Relaxed structures from a DFT study of these cases:
- a Si dangling bond (backed by three N) with Al in place of the Si near the interface of SiO2 on Si3N4
- a Si dangling bond (backed by three N) near the interface of SiO2 on Si3N4

They can include metastable forms and reference structures, such as a clean host or a free molecule. Learned potentials proposed many of the starting structures, and made any amorphous part.

A periodic cell (AlH10N81O75Si96, charge -2), relaxed in r2SCAN:
263
Lattice="11.3 0 0 0 11.3 0 0.0291 0.0511 25.4063" pbc="T T T"
O 6.32 10.16 0.106
Si 6.884 8.638 0.223
N 1.813 6.492 0.325
Si 3.228 9.753 0.289
O 10.509 10.605 0.323
O 9.012 5.928 0.36
N 10.735 7.881 0.413
Si 9.66 2.273 0.682
O 5.001 5.947 0.778
N 4.203 8.389 0.791
O 11.114 2.97 0.915
N 1.689 9.291 0.857
Si 1.174 2.026 1.053
Si 6.136 4.829 1.079
N 3.799 11.171 1.053
N 8.332 3.128 1.267
Si 3.496 3.847 1.302
Si 5.532 10.94 1.251
Si 10.032 6.635 1.404
N 6.293 1.07 1.573
O 2.586 2.548 1.639
N 5.107 3.537 1.698
N 9.283 0.894 1.821
N 6.65 7.984 1.805
Si 10.638 11.147 1.889
N 11.229 5.524 1.977
Si 1.549 6.156 1.953
Si 7.796 1.627 2.053
N 0.695 0.898 2.207
N 2.733 4.977 2.305
N 7.132 5.309 2.413
Si 5.054 8.441 2.357
Si 1.331 9.212 2.566
Si 5.539 2.18 2.696
Si 8.066 3.922 2.788
N 11.006 9.785 2.846
N 5.234 10.084 2.764
Si 7.423 6.953 2.944
N 9.178 7.135 2.88
Si 3.78 11.047 2.859
H 10.294 9.071 2.962
N 1.503 7.563 3.057
N 7.094 2.575 3.378
Si 11.012 4.633 3.438
H 3.645 6.927 3.473
N 2.412 10.209 3.481
N 4.331 1.289 3.586
N 0.911 3.44 3.712
N 9.524 3.864 3.708
N 4.437 7.519 3.669
Si 0.737 1.711 3.833
Si 2.416 4.262 3.832
H 9.754 1.872 4.135
N 10.505 1.281 4.454
Si 9.695 6.733 4.524
N 11.197 6.009 4.611
N 6.863 7.416 4.557
N 2.454 5.69 4.699
Si 1.38 6.939 4.728
N 2.003 1.159 4.871
N 3.482 3.548 4.949
Si 3.564 1.885 5.077
N 8.463 5.57 5.076
Si 1.937 10.731 5.095
H 7.488 2.445 5.154
Si 5.278 7.247 5.15
Si 9.07 4.039 5.443
N 0.391 10.434 5.689
Si 10.349 0.315 5.809
N 9.316 7.785 5.831
N 8.141 2.691 5.904
Si 3.347 5.011 5.942
Si 7.826 6.869 5.902
N 4.904 5.701 5.974
H 5.61 10.734 6.09
N 1.89 7.706 6.204
N 3.115 10.147 6.201
N 8.993 10.664 6.256
H 10.874 5.03 6.395
N 5.113 8.315 6.532
N 4.243 1.535 6.608
N 10.194 4.323 6.648
Si 3.392 8.535 6.805
Si 4.407 11.118 6.83
Si 9.38 9.077 6.907
N 10.782 0.853 7.341
N 2.331 5.156 7.339
Si 5.84 5.274 7.379
N 7.041 6.568 7.363
Si 0.426 10.656 7.421
Si 7.498 2.481 7.483
N 6.103 3.552 7.503
N 7.759 9.159 7.737
Si 8.053 10.894 7.718
N 6.864 0.837 7.8
Si 1.86 6.776 7.752
Si 6.374 8.152 7.845
N 10.824 9.287 7.94
Si 4.724 2.564 8.015
N 0.636 3.164 8.21
N 1.647 0.214 8.269
Si 10.294 3.804 8.25
N 3.234 7.649 8.29
Si 0.536 1.513 8.487
N 8.907 2.753 8.48
N 4.362 10.769 8.512
Si 2.017 4.043 8.62
N 4.966 5.518 8.804
N 3.325 3.047 8.85
N 0.621 6.947 8.921
Si 5.708 0.36 9.133
N 8.897 11.204 9.201
Si 0.295 8.597 9.319
Si 4.349 6.976 9.428
N 5.663 8.119 9.444
H 5.29 4.913 9.55
Si 2.756 10.917 9.46
Si 9.337 1.542 9.612
N 5.293 1.913 9.561
N 10.268 4.851 9.58
N 1.855 9.478 9.887
N 10.989 1.501 10.02
N 1.765 4.844 10.108
H 9.385 4.962 10.057
Si 0.266 5.764 10.278
N 6.452 10.639 10.273
Si 3.754 2.2 10.378
Si 8.007 11.189 10.642
N 2.997 0.752 10.653
N 10.933 8.715 10.832
Si 5.86 9.119 10.822
N 8.295 1.578 10.986
N 3.934 6.444 11.007
Si 2.956 4.977 11.32
Si 0.504 1.933 11.484
Si 1.239 9.153 11.462
N 3.758 3.455 11.648
N 11.255 6.135 11.861
O 7.056 8.729 11.899
N 4.486 9.101 11.897
Si 3.78 7.557 12.309
Al 10.214 9.53 12.277
N 8.686 10.743 12.253
N 2.106 7.966 12.445
Si 8.885 1.274 12.534
N 0.599 10.34 12.506
N 10.467 1.801 12.721
O 2.372 5.399 12.792
Si 1.16 6.543 12.896
H 9.819 7.382 12.892
O 5.634 4.662 13.025
Si 7.346 9.887 13.029
N 6.003 11.014 13.033
Si 4.456 3.522 13.246
Si 4.489 10.191 13.271
N 9.557 8.248 13.385
O 3.097 10.999 13.459
O 5.22 2.162 13.627
O 7.838 1.622 13.722
N 4.687 7.006 13.766
Si 1.534 10.655 13.841
Si 6.326 1.093 13.989
Si 6.022 5.916 13.975
O 7.451 6.729 14.034
Si 11.285 1.91 14.192
O 1.046 3.119 14.302
O 0.852 6.823 14.513
O 0.791 0.569 14.613
O 3.519 3.72 14.627
Si 8.418 7.977 14.571
N 7.496 9.45 14.686
O 1.534 9.44 14.902
N 4.755 9.516 14.893
Si 4.479 7.873 15.236
O 10.166 2.174 15.316
Si 2.18 3.276 15.444
O 6.153 5.12 15.407
O 6.232 0.499 15.509
Si 1.516 7.946 15.471
Si 6.176 10.154 15.64
O 3.039 7.529 15.858
O 9.053 7.794 16.063
O 2.368 1.837 16.258
O 5.606 7.409 16.357
O 1.503 4.332 16.546
Si 6.287 5.981 16.757
Si 10.207 1.963 16.893
O 10.423 5.734 16.862
O 0.823 8.113 16.94
O 8.712 1.5 17.232
O 0.043 0.913 17.336
Si 9.251 6.767 17.277
O 6.091 9.941 17.269
Si 1.653 0.856 17.383
Si 0.167 4.643 17.446
O 7.772 6.084 17.412
O 1.945 10.538 17.518
O 10.567 3.322 17.669
O 5.412 5.17 17.821
Si 1.2 9.194 18.088
O 4.641 2.784 18.363
Si 7.917 1.779 18.587
O 7.226 3.244 18.594
Si 5.791 10.75 18.637
O 2.224 1.549 18.748
Si 5.752 3.907 18.744
O 9.636 7.457 18.72
O 11.073 9.658 18.725
O 4.338 0.144 18.793
O 6.785 0.688 18.773
O 0.552 5.144 18.93
Si 3.789 1.634 19.127
O 2.081 8.387 19.227
Si 9.962 8.819 19.545
O 8.997 1.525 19.757
O 8.555 9.585 19.77
O 6.012 9.82 19.96
O 5.703 4.561 20.22
O 3.829 6.542 20.223
Si 0.718 4.981 20.518
Si 2.502 7.458 20.493
O 3.909 2.117 20.669
O 1.817 3.807 20.727
Si 7.365 9.832 20.856
O 1.317 6.433 20.981
Si 4.823 5.591 21.1
O 10.59 8.74 21.059
Si 8.949 0.986 21.274
O 10.635 4.543 21.312
Si 3.114 3.241 21.509
O 7.659 11.303 21.53
O 10.24 0.071 21.601
O 2.906 8.45 21.725
O 3.957 4.544 21.996
O 5.8 6.509 21.981
O 7.286 8.687 22.001
O 8.943 2.393 22.087
Si 10.844 9.963 22.12
O 1.129 10.267 22.332
Si 10.036 3.539 22.479
O 2.652 2.445 22.811
Si 6.82 7.386 22.868
Si 2.198 9.216 22.946
O 11.284 2.665 22.993
O 8.106 6.475 23.266
O 10.148 9.485 23.492
Si 1.403 2.927 23.682
O 9.346 4.323 23.72
O 1.443 4.611 23.749
O 1.279 8.163 23.775
O 3.681 6.558 23.983
O 3.228 9.848 24.039
Si 8.343 5.369 24.443
N 6.12 7.791 24.376
Si 2.544 5.512 24.562
H 9.567 1.822 24.723
O 1.504 1.858 24.897
O 6.922 4.785 25.008
Si 4.706 7.184 25.118
Si 9.976 9.285 25.082
O 3.374 4.249 25.155
O 8.454 8.893 25.319
Si 1.089 8.01 25.37

A periodic cell (AlH10N81O75Si96, charge -2), relaxed in r2SCAN:
263
Lattice="11.3 0 0 0 11.3 0 0.0291 0.0511 25.4063" pbc="T T T"
O 6.303 10.089 0.086
Si 6.878 8.574 0.209
O 8.998 5.896 0.348
N 1.775 6.438 0.308
Si 3.226 9.67 0.288
O 10.524 10.554 0.298
N 10.714 7.837 0.401
Si 9.646 2.217 0.67
O 5.012 5.87 0.742
N 4.196 8.301 0.771
O 11.103 2.916 0.883
N 1.688 9.217 0.87
Si 1.17 1.983 1.025
N 3.794 11.082 1.046
Si 6.148 4.756 1.066
Si 5.531 10.866 1.245
N 8.329 3.07 1.28
Si 3.489 3.815 1.311
Si 10.014 6.593 1.409
N 6.298 0.998 1.553
O 2.57 2.514 1.623
N 5.105 3.467 1.664
N 9.279 0.827 1.79
N 6.65 7.899 1.777
Si 1.525 6.104 1.944
Si 10.645 11.089 1.868
N 11.202 5.478 1.982
Si 7.792 1.558 2.053
N 0.692 0.848 2.174
N 2.725 4.965 2.299
Si 5.05 8.341 2.333
N 7.125 5.246 2.418
Si 1.332 9.123 2.588
Si 5.525 2.107 2.673
N 5.236 9.977 2.742
Si 8.048 3.854 2.804
N 11.008 9.725 2.829
Si 3.78 10.925 2.843
Si 7.416 6.896 2.948
N 9.169 7.093 2.889
H 10.283 9.029 2.973
N 1.523 7.473 3.08
N 7.08 2.497 3.381
H 3.692 6.761 3.423
N 4.347 1.141 3.517
Si 10.994 4.602 3.461
N 2.41 10.121 3.506
N 4.425 7.422 3.64
N 0.897 3.41 3.697
N 9.491 3.841 3.747
Si 0.713 1.684 3.79
Si 2.434 4.225 3.821
H 9.751 1.926 4.099
N 10.461 1.272 4.396
Si 9.701 6.733 4.549
N 6.844 7.391 4.546
N 3.638 3.445 4.65
N 11.194 5.981 4.626
N 1.975 1.121 4.81
N 2.461 5.528 4.85
Si 1.436 6.818 4.76
Si 3.555 1.813 4.915
N 8.48 5.579 5.133
Si 5.253 7.175 5.136
Si 1.914 10.708 5.094
H 7.411 2.467 5.261
Si 9.04 4.03 5.481
N 0.331 10.448 5.649
Si 10.271 0.352 5.772
N 9.283 7.834 5.82
Si 7.805 6.885 5.907
N 8.079 2.72 5.995
N 4.942 5.66 5.952
Si 3.471 4.71 6.073
N 1.884 7.701 6.191
H 10.956 4.919 6.345
N 3.099 10.178 6.255
N 8.897 10.744 6.278
N 4.183 1.551 6.493
N 5.074 8.278 6.516
H 5.568 10.677 6.508
N 10.232 4.274 6.641
Si 3.371 8.537 6.782
Si 9.288 9.144 6.882
Si 4.303 11.217 7.001
N 10.751 0.908 7.286
N 2.258 5.179 7.432
Si 5.826 5.304 7.398
N 7.035 6.605 7.387
Si 0.37 10.688 7.355
Si 4.369 3.027 7.462
Si 7.442 2.53 7.605
N 6.084 3.585 7.648
Si 1.854 6.784 7.737
N 7.694 9.202 7.732
Si 6.33 8.17 7.827
Si 7.936 10.95 7.779
N 10.775 9.331 7.918
N 6.778 0.946 8.005
N 1.631 0.25 8.14
N 0.62 3.181 8.326
Si 10.29 3.825 8.254
N 3.181 7.72 8.317
Si 0.532 1.525 8.42
N 8.947 2.764 8.535
Si 2.036 4.047 8.69
N 4.21 11.061 8.735
N 4.935 5.582 8.825
N 3.373 3.016 8.915
N 0.609 7 8.945
N 8.902 11.19 9.181
Si 0.268 8.658 9.264
Si 5.635 0.559 9.41
Si 4.305 7.029 9.428
N 5.616 8.171 9.443
H 5.21 4.92 9.54
Si 2.599 11.068 9.453
Si 9.401 1.49 9.592
N 10.206 4.957 9.566
N 1.737 9.601 9.853
N 11.072 1.29 9.974
H 9.531 4.635 10.249
N 1.715 4.842 10.207
Si 0.267 5.79 10.193
N 6.517 10.621 10.247
N 5.236 1.744 10.445
Si 3.694 2.289 10.498
N 2.365 1.059 10.695
Si 8.064 11.181 10.666
N 10.89 8.79 10.815
Si 5.889 9.162 10.812
N 8.443 1.583 10.993
N 3.865 6.518 11.034
Si 0.667 0.909 11.357
Si 2.918 5.047 11.389
Si 1.163 9.27 11.426
N 3.622 3.528 11.782
N 11.161 6.242 11.84
Al 10.064 7.686 11.908
O 7.069 8.725 11.921
N 4.488 9.194 11.908
N 8.707 10.76 12.247
Si 3.752 7.67 12.299
N 0.918 10.709 12.281
N 2.017 8.058 12.389
Si 9.078 1.177 12.495
N 10.773 1.63 12.604
O 2.256 5.484 12.829
Si 1.138 6.645 12.922
O 5.635 4.766 12.961
Si 7.432 9.944 13.004
N 6.088 11.075 13.047
Si 4.529 3.57 13.26
Si 4.597 10.278 13.289
N 9.587 8.264 13.502
O 3.25 11.16 13.513
H 10.033 9.166 13.644
O 8.043 1.64 13.696
O 5.401 2.288 13.671
N 4.653 7.087 13.763
Si 1.687 10.775 13.784
Si 6.002 5.996 13.937
Si 6.496 1.171 13.952
O 7.455 6.789 13.968
Si 0.116 1.916 14.125
O 1.199 3.108 14.183
O 0.812 6.908 14.511
O 0.914 0.595 14.637
Si 8.369 8.007 14.627
O 3.608 3.794 14.654
O 1.516 9.465 14.696
N 7.515 9.489 14.684
N 4.797 9.587 14.904
O 10.273 2.231 15.213
Si 4.493 7.954 15.244
Si 2.245 3.327 15.409
O 6.178 5.191 15.354
Si 1.512 8.044 15.439
O 6.355 0.575 15.486
Si 6.231 10.239 15.625
O 3.027 7.645 15.841
O 9.002 7.833 16.11
O 2.409 1.909 16.256
O 5.596 7.433 16.36
O 1.487 4.385 16.452
Si 6.283 5.999 16.739
Si 10.233 2.007 16.799
O 10.431 5.791 16.833
O 0.789 8.241 16.87
O 8.74 1.547 17.147
O 6.127 9.98 17.244
O 0.066 0.968 17.275
Si 9.242 6.783 17.299
Si 1.675 0.907 17.353
Si 0.173 4.682 17.392
O 7.765 6.091 17.416
O 1.952 10.581 17.474
O 10.56 3.369 17.579
O 5.407 5.145 17.76
Si 1.201 9.253 18.076
O 4.669 2.775 18.335
Si 7.957 1.79 18.527
O 7.257 3.255 18.555
Si 5.821 10.771 18.619
O 6.816 0.71 18.722
O 2.244 1.564 18.731
Si 5.775 3.903 18.708
O 9.663 7.463 18.728
O 11.076 9.695 18.723
O 4.36 0.15 18.773
O 0.573 5.135 18.882
Si 3.813 1.639 19.112
O 2.079 8.397 19.175
Si 9.98 8.833 19.551
O 9.037 1.501 19.691
O 8.565 9.579 19.762
O 6.033 9.835 19.935
O 5.716 4.582 20.169
O 3.825 6.551 20.181
Si 0.73 4.973 20.479
Si 2.496 7.464 20.456
O 3.933 2.122 20.647
O 1.838 3.809 20.682
Si 7.376 9.831 20.85
O 1.31 6.436 20.925
O 10.619 8.74 21.049
Si 4.826 5.599 21.059
Si 8.969 0.985 21.224
O 10.651 4.533 21.268
Si 3.124 3.242 21.485
O 7.671 11.314 21.49
O 10.248 0.061 21.576
O 2.879 8.447 21.695
O 5.802 6.521 21.929
O 8.954 2.401 22.016
O 3.972 4.544 21.953
O 7.289 8.684 21.99
Si 10.848 9.961 22.125
O 1.128 10.262 22.35
Si 10.05 3.532 22.444
O 2.655 2.434 22.774
Si 6.824 7.368 22.848
O 11.291 2.64 22.947
Si 2.184 9.186 22.948
O 8.102 6.441 23.237
O 10.128 9.462 23.473
Si 1.404 2.899 23.657
O 9.362 4.31 23.686
O 1.439 4.582 23.708
O 1.258 8.132 23.764
O 3.666 6.505 23.966
O 3.227 9.787 24.037
Si 8.345 5.338 24.425
N 6.115 7.736 24.352
Si 2.524 5.47 24.557
H 9.532 1.795 24.7
O 1.505 1.826 24.863
O 6.94 4.724 24.99
Si 4.707 7.112 25.094
Si 9.965 9.242 25.067
O 3.338 4.205 25.157
O 8.442 8.852 25.288
Si 1.069 7.962 25.364

A periodic cell (AlH10N81O75Si96, charge -1, net moment 1 μB), relaxed in r2SCAN:
263
Lattice="11.3 0 0 0 11.3 0 0.0291 0.0511 25.4063" pbc="T T T"
O 6.316 10.152 0.125
Si 6.881 8.63 0.234
N 1.807 6.48 0.332
Si 3.226 9.741 0.299
O 10.511 10.597 0.32
O 9.008 5.913 0.362
N 10.73 7.871 0.417
Si 9.645 2.262 0.685
O 5.003 5.935 0.785
N 4.199 8.376 0.805
O 11.099 2.956 0.925
N 1.685 9.278 0.863
Si 1.165 2.02 1.051
Si 6.135 4.812 1.081
N 3.792 11.158 1.071
N 8.318 3.111 1.284
Si 3.491 3.836 1.311
Si 5.525 10.925 1.27
Si 10.025 6.623 1.405
N 6.284 1.054 1.602
O 2.575 2.54 1.649
N 5.101 3.523 1.712
N 9.275 0.878 1.825
N 6.644 7.973 1.818
Si 10.633 11.134 1.885
N 11.221 5.511 1.986
Si 1.542 6.141 1.956
Si 7.79 1.61 2.072
N 0.689 0.889 2.211
N 2.73 4.968 2.32
N 7.125 5.293 2.423
Si 5.046 8.425 2.368
Si 1.32 9.198 2.567
Si 5.533 2.169 2.715
Si 8.055 3.906 2.802
N 10.996 9.774 2.846
N 5.223 10.067 2.785
Si 7.414 6.936 2.947
N 9.17 7.116 2.89
Si 3.771 11.031 2.872
H 10.284 9.059 2.953
N 1.494 7.549 3.064
N 7.088 2.56 3.405
Si 11.002 4.618 3.445
H 3.639 6.901 3.472
N 2.4 10.193 3.491
N 4.322 1.275 3.613
N 0.903 3.43 3.726
N 9.515 3.846 3.725
N 4.428 7.494 3.68
Si 0.729 1.7 3.832
Si 2.407 4.251 3.843
H 9.745 1.867 4.111
N 10.49 1.282 4.455
Si 9.683 6.718 4.53
N 11.187 5.995 4.625
N 6.852 7.382 4.571
N 2.447 5.678 4.719
Si 1.367 6.925 4.725
N 1.985 1.145 4.89
N 3.461 3.532 4.977
Si 3.548 1.87 5.096
N 8.465 5.548 5.105
Si 1.921 10.717 5.091
H 7.448 2.447 5.215
Si 5.268 7.212 5.156
Si 9.065 4.014 5.459
N 0.359 10.414 5.666
Si 10.319 0.314 5.8
N 9.294 7.776 5.836
Si 7.814 6.842 5.915
N 8.113 2.691 5.957
Si 3.328 4.993 5.961
N 4.894 5.666 6.008
N 1.869 7.701 6.206
N 3.113 10.133 6.202
H 5.612 10.703 6.25
N 8.96 10.671 6.272
H 10.878 4.996 6.395
N 5.099 8.286 6.54
N 4.222 1.528 6.65
N 10.205 4.284 6.656
Si 3.379 8.514 6.79
Si 9.341 9.072 6.897
Si 4.363 11.115 6.886
N 10.769 0.839 7.338
N 2.295 5.155 7.358
Si 5.827 5.257 7.418
N 7.032 6.55 7.385
Si 0.399 10.632 7.381
Si 7.514 2.473 7.551
N 6.104 3.53 7.616
N 7.736 9.153 7.749
Si 8.036 10.885 7.749
Si 1.836 6.78 7.752
Si 6.36 8.133 7.847
N 6.849 0.844 7.89
N 10.796 9.279 7.936
Si 4.703 2.547 8.066
N 1.666 0.188 8.154
N 0.621 3.135 8.264
Si 10.292 3.787 8.262
N 3.21 7.652 8.293
Si 0.565 1.475 8.459
N 8.96 2.695 8.521
Si 1.981 4.055 8.64
N 4.306 10.796 8.595
N 4.941 5.52 8.833
N 3.298 3.071 8.868
N 0.603 6.95 8.939
Si 5.693 0.352 9.184
N 8.913 11.165 9.216
Si 0.264 8.593 9.302
Si 4.323 6.988 9.43
N 5.645 8.124 9.449
Si 2.692 10.926 9.396
Si 9.445 1.473 9.638
H 5.28 4.94 9.592
N 10.244 4.858 9.577
N 5.16 1.85 9.662
N 1.843 9.491 9.838
N 11.122 1.293 10.034
N 1.727 4.834 10.141
H 9.37 4.908 10.08
Si 0.231 5.762 10.287
N 6.46 10.632 10.292
Si 3.625 2.252 10.402
N 2.59 0.876 10.62
Si 8.015 11.196 10.647
N 10.962 8.767 10.849
Si 5.865 9.11 10.829
N 8.372 1.567 10.991
N 3.894 6.474 11.014
Si 2.921 5.011 11.34
Si 1.275 9.171 11.408
Si 0.745 1.056 11.493
N 3.69 3.466 11.686
N 11.223 6.179 11.858
O 7.049 8.722 11.918
N 4.478 9.133 11.895
N 8.696 10.727 12.244
Si 3.767 7.588 12.317
Al 10.189 9.55 12.253
N 0.717 10.586 12.32
N 2.078 8.023 12.437
Si 8.973 1.258 12.537
N 10.596 1.619 12.687
O 2.35 5.458 12.806
Si 1.126 6.579 12.894
H 9.892 7.414 12.921
O 5.627 4.714 12.985
Si 7.352 9.9 13.029
N 6.032 11.045 13.021
Si 4.481 3.554 13.254
Si 4.538 10.209 13.282
N 9.621 8.285 13.405
O 3.152 11.046 13.442
O 5.285 2.205 13.596
O 7.906 1.624 13.707
N 4.687 7.043 13.758
Si 1.594 10.724 13.814
Si 6.039 5.959 13.949
Si 6.382 1.126 13.977
O 7.47 6.779 13.996
Si 0.05 1.926 14.143
O 1.142 3.111 14.205
O 0.83 6.845 14.505
O 0.845 0.581 14.626
O 3.566 3.756 14.634
Si 8.447 8.007 14.572
O 1.445 9.435 14.742
N 7.519 9.475 14.681
N 4.783 9.547 14.89
Si 4.486 7.904 15.235
O 10.244 2.254 15.269
Si 2.204 3.302 15.416
O 6.19 5.155 15.368
Si 1.487 7.986 15.441
O 6.267 0.527 15.493
Si 6.207 10.184 15.646
O 3.019 7.614 15.818
O 9.067 7.818 16.059
O 2.39 1.872 16.239
O 5.594 7.414 16.351
O 1.489 4.355 16.486
Si 6.3 5.991 16.74
Si 10.229 2.008 16.848
O 10.437 5.766 16.847
O 0.805 8.188 16.897
O 8.73 1.549 17.176
O 0.057 0.95 17.294
Si 9.264 6.791 17.278
O 6.104 9.953 17.26
Si 1.666 0.888 17.362
Si 0.177 4.669 17.426
O 7.781 6.114 17.399
O 1.951 10.564 17.473
O 10.575 3.353 17.652
O 5.427 5.154 17.779
Si 1.204 9.233 18.078
O 4.662 2.788 18.359
Si 7.946 1.79 18.552
O 7.249 3.254 18.589
Si 5.808 10.766 18.633
O 6.812 0.698 18.721
O 2.24 1.565 18.729
Si 5.772 3.913 18.734
O 9.66 7.48 18.713
O 11.083 9.691 18.724
O 4.354 0.156 18.785
O 0.583 5.158 18.905
Si 3.803 1.645 19.124
O 2.086 8.404 19.195
Si 9.979 8.841 19.55
O 9.027 1.506 19.715
O 8.564 9.588 19.775
O 6.027 9.836 19.952
O 5.713 4.595 20.195
O 3.832 6.565 20.209
Si 0.729 4.995 20.501
Si 2.503 7.479 20.476
O 3.912 2.127 20.663
O 1.826 3.821 20.714
Si 7.374 9.843 20.859
O 1.318 6.452 20.957
Si 4.827 5.611 21.086
O 10.613 8.755 21.056
Si 8.962 0.996 21.245
O 10.646 4.558 21.291
Si 3.119 3.254 21.502
O 7.665 11.324 21.509
O 10.244 0.078 21.602
O 2.894 8.47 21.712
O 8.951 2.413 22.039
O 3.966 4.556 21.979
O 5.796 6.529 21.975
O 7.283 8.705 22.01
Si 10.847 9.973 22.13
O 1.127 10.28 22.361
Si 10.039 3.554 22.456
O 2.652 2.457 22.804
Si 6.816 7.398 22.871
O 11.281 2.675 22.982
Si 2.196 9.218 22.953
O 8.099 6.482 23.27
O 10.138 9.479 23.491
Si 1.399 2.931 23.674
O 9.34 4.327 23.701
O 1.444 4.614 23.747
O 1.281 8.155 23.777
O 3.681 6.552 23.991
O 3.232 9.836 24.05
Si 8.338 5.366 24.437
N 6.117 7.788 24.385
Si 2.543 5.506 24.566
H 9.547 1.821 24.722
O 1.497 1.865 24.894
O 6.923 4.772 25.012
Si 4.706 7.174 25.126
Si 9.971 9.277 25.082
O 3.367 4.242 25.166
O 8.452 8.887 25.336
Si 1.085 7.999 25.371
